Relaxed structures from a DFT study of the aqueous cleavage of the Ga-P bond of Ga(OH)2(H2O)-PH2 (a cluster model of GaP) by water; 1 further explicit water, hydrolysis

They can include metastable forms and fragments. Learned potentials proposed many of the starting structures.

The reactants' complex (1 Ga, 10 H, 5 O and 1 P atoms, singlet), relaxed in B3LYP-D4 in a continuum of water:
17
pbc="F F F"
O 0.748 -1.117 -0.883
Ga 1.07 0.565 0.19
O -0.536 1.507 0.028
O 0.919 -0.117 1.905
P 3.088 1.415 -0.629
O -2.731 0.049 0.423
O -1.51 -2.238 -0.295
H -0.131 -1.589 -0.673
H -0.564 2.048 -0.775
H 1.737 -0.55 2.189
H 0.791 -1.003 -1.847
H 2.945 2.66 0.044
H 2.509 1.884 -1.841
H -1.934 0.64 0.293
H -2.961 0.134 1.361
H -1.408 -2.829 0.467
H -2.032 -1.458 0.04

The products' complex (1 Ga, 10 H, 5 O and 1 P atoms, singlet), relaxed in B3LYP-D4 in a continuum of water:
17
pbc="F F F"
O -1.164 -1.116 -1.383
Ga 0.379 -0.123 -1.408
O 1.874 -1.17 -1.102
O 0.642 1.11 -2.742
P -2.434 0.127 1.855
O 2.552 -0.167 1.322
O 0.37 0.907 0.3
H 1.163 0.628 0.853
H 2.495 -1.148 -1.846
H -3.004 0.618 3.056
H -0.198 1.427 -3.108
H -2.573 -1.248 2.17
H -3.614 0.223 1.075
H 3.335 0.404 1.316
H 2.552 -0.629 0.443
H -1.933 -0.591 -1.647
H -0.441 0.748 0.846

An intermediate (1 Ga, 10 H, 5 O and 1 P atoms, singlet), relaxed in B3LYP-D4 in a continuum of water:
17
pbc="F F F"
O 1.65 -0.32 0.939
Ga 0.942 -0.509 -0.76
O 1.864 -1.76 -1.747
O 0.796 1.208 -1.438
P -1.364 -1.288 -0.477
O -0.212 0.905 2.48
O -1.17 2.295 0.213
H 0.51 0.44 1.979
H 1.455 -1.905 -2.614
H -2 -0.857 0.698
H 0.531 1.201 -2.371
H -2.257 -0.89 -1.487
H -1.538 -2.682 -0.438
H -0.894 1.861 1.05
H 0.248 1.487 3.103
H -0.5 1.981 -0.437
H 1.939 -1.168 1.308
